Relaxed surfaces of CuGe6Ga3Ni2Y6Lu6 (P21/m)

Miller indices refer to the conventional cell with roughly a = 8.2 Å, b = 12.0 Å, c = 10.7 Å, beta = 90.1°. A slab's termination, or an adsorbate's site, needn't be the most stable one. Unless it was free, the lattice is the bulk crystal's, which may come from another functional.

A (001) slab with N added as an adsorbate (Cu4Ga12Ge24Lu24NNi8Y24), relaxed in RPBE with the first 72 atoms held:
97
Lattice="8.2993 0 0 0 12.2353 0 0 0 34.4828" pbc="T T F"
Y 3.084 1.062 6.542
Y 7.276 1.067 6.544
Y 3.084 5.055 6.542
Y 7.276 5.05 6.544
Y 3.16 9.177 6.532
Y 7.2 9.177 6.522
Ge 5.175 3.059 7.017
Ge 5.174 7.097 7.07
Ga 1.034 7.17 7.119
Ga 1.034 11.183 7.119
Ge 5.174 11.256 7.07
Cu 1.029 3.059 7.317
Ni 5.197 1.011 8.66
Ni 5.197 5.107 8.66
Ge 1.021 1.039 8.806
Ge 1.021 5.079 8.806
Ga 1.018 9.177 8.795
Ge 5.187 9.177 8.833
Lu 3.343 3.059 9.394
Lu 7.023 3.059 9.407
Lu 7.17 7.067 9.445
Lu 7.17 11.286 9.445
Lu 3.194 7.051 9.521
Lu 3.194 11.302 9.521
Lu 5.13 0.912 11.687
Lu 5.13 5.206 11.687
Lu 1.167 0.926 11.774
Lu 1.167 5.191 11.774
Lu 1.299 9.177 11.775
Lu 5.011 9.177 11.814
Ge 3.138 3.059 12.377
Ga 7.315 3.059 12.381
Ge 7.311 7.182 12.399
Ge 7.311 11.171 12.399
Ni 3.135 7.129 12.452
Ni 3.135 11.224 12.452
Ga 7.303 1.051 14.042
Ga 7.303 5.067 14.042
Cu 7.296 9.177 13.981
Ge 3.154 0.944 14.106
Ge 3.154 5.173 14.106
Ge 3.161 9.177 14.12
Y 1.132 3.059 14.789
Y 5.174 3.059 14.772
Y 1.047 7.185 14.781
Y 5.251 7.163 14.797
Y 1.047 11.168 14.781
Y 5.251 11.19 14.797
Y 3.112 1.045 17.185
Y 7.316 1.067 17.201
Y 3.112 5.073 17.185
Y 7.316 5.051 17.201
Y 3.189 9.177 17.211
Y 7.231 9.177 17.194
Ge 5.202 3.059 17.863
Ge 5.209 7.062 17.877
Ga 1.06 7.168 17.941
Ga 1.06 11.185 17.941
Ge 5.209 11.291 17.877
Cu 1.067 3.059 18.001
Ni 5.228 1.011 19.53
Ni 5.228 5.107 19.53
Ge 1.052 1.065 19.584
Ge 1.052 5.053 19.584
Ga 1.048 9.177 19.602
Ge 5.225 9.177 19.606
Lu 3.353 3.059 20.168
Lu 7.064 3.059 20.208
Lu 7.196 7.044 20.209
Lu 7.196 11.309 20.209
Lu 3.233 7.03 20.296
Lu 3.233 11.323 20.296
Lu 5.181 0.93 22.456
Lu 1.198 0.995 22.515
Lu 1.198 5.123 22.515
Lu 5.181 5.188 22.456
Lu 1.305 9.177 22.571
Lu 5.035 9.177 22.698
Ge 3.195 3.059 23.134
Ga 7.342 3.059 23.184
Ge 7.403 7.097 23.161
Ge 7.403 11.256 23.161
Ni 3.131 7.112 23.312
Ni 3.131 11.241 23.312
Cu 7.432 9.177 24.624
Ge 3.199 1.005 24.86
Ga 7.369 1.075 24.863
Ga 7.369 5.043 24.863
Ge 3.199 5.112 24.86
N 5.346 9.177 24.94
Ge 3.082 9.177 24.975
Y 5.222 3.059 25.435
Y 1.129 7.119 25.439
Y 1.129 11.234 25.439
Y 1.187 3.059 25.461
Y 5.282 7.112 25.5
Y 5.282 11.241 25.5

A (001) slab with N added as an adsorbate (Cu4Ga12Ge24Lu24NNi8Y24), relaxed in RPBE with the first 72 atoms held:
97
Lattice="8.2993 0 0 0 12.2353 0 0 0 34.4828" pbc="T T F"
Y 3.084 1.062 6.542
Y 7.276 1.067 6.544
Y 3.084 5.055 6.542
Y 7.276 5.05 6.544
Y 3.16 9.177 6.532
Y 7.2 9.177 6.522
Ge 5.175 3.059 7.017
Ge 5.174 7.097 7.07
Ga 1.034 7.17 7.119
Ga 1.034 11.183 7.119
Ge 5.174 11.256 7.07
Cu 1.029 3.059 7.317
Ni 5.197 1.011 8.66
Ni 5.197 5.107 8.66
Ge 1.021 1.039 8.806
Ge 1.021 5.079 8.806
Ga 1.018 9.177 8.795
Ge 5.187 9.177 8.833
Lu 3.343 3.059 9.394
Lu 7.023 3.059 9.407
Lu 7.17 7.067 9.445
Lu 7.17 11.286 9.445
Lu 3.194 7.051 9.521
Lu 3.194 11.302 9.521
Lu 5.13 0.912 11.687
Lu 5.13 5.206 11.687
Lu 1.167 0.926 11.774
Lu 1.167 5.191 11.774
Lu 1.299 9.177 11.775
Lu 5.011 9.177 11.814
Ge 3.138 3.059 12.377
Ga 7.315 3.059 12.381
Ge 7.311 7.182 12.399
Ge 7.311 11.171 12.399
Ni 3.135 7.129 12.452
Ni 3.135 11.224 12.452
Ga 7.303 1.051 14.042
Ga 7.303 5.067 14.042
Cu 7.296 9.177 13.981
Ge 3.154 0.944 14.106
Ge 3.154 5.173 14.106
Ge 3.161 9.177 14.12
Y 1.132 3.059 14.789
Y 5.174 3.059 14.772
Y 1.047 7.185 14.781
Y 5.251 7.163 14.797
Y 1.047 11.168 14.781
Y 5.251 11.19 14.797
Y 3.112 1.045 17.185
Y 7.316 1.067 17.201
Y 3.112 5.073 17.185
Y 7.316 5.051 17.201
Y 3.189 9.177 17.211
Y 7.231 9.177 17.194
Ge 5.202 3.059 17.863
Ge 5.209 7.062 17.877
Ga 1.06 7.168 17.941
Ga 1.06 11.185 17.941
Ge 5.209 11.291 17.877
Cu 1.067 3.059 18.001
Ni 5.228 1.011 19.53
Ni 5.228 5.107 19.53
Ge 1.052 1.065 19.584
Ge 1.052 5.053 19.584
Ga 1.048 9.177 19.602
Ge 5.225 9.177 19.606
Lu 3.353 3.059 20.168
Lu 7.064 3.059 20.208
Lu 7.196 7.044 20.209
Lu 7.196 11.309 20.209
Lu 3.233 7.03 20.296
Lu 3.233 11.323 20.296
Lu 5.159 0.944 22.459
Lu 5.159 5.174 22.459
Lu 5.048 9.177 22.541
Lu 1.178 0.905 22.563
Lu 1.178 5.213 22.563
Lu 1.361 9.177 22.571
Ge 3.154 3.059 23.153
Ga 7.366 3.059 23.207
Ge 7.304 7.141 23.183
Ge 7.304 11.212 23.183
Ni 3.163 7.128 23.3
Ni 3.163 11.225 23.3
Cu 7.223 9.177 24.576
Ge 3.138 0.974 24.891
Ga 7.303 1.046 24.894
Ge 3.138 5.143 24.891
Ga 7.303 5.072 24.894
Ge 3.257 9.177 24.903
Y 5.176 3.059 25.445
Y 5.226 7.131 25.407
Y 5.226 11.222 25.407
Y 1.142 3.059 25.474
Y 1 7.338 25.648
Y 1 11.016 25.648
N 0.037 9.177 26.167
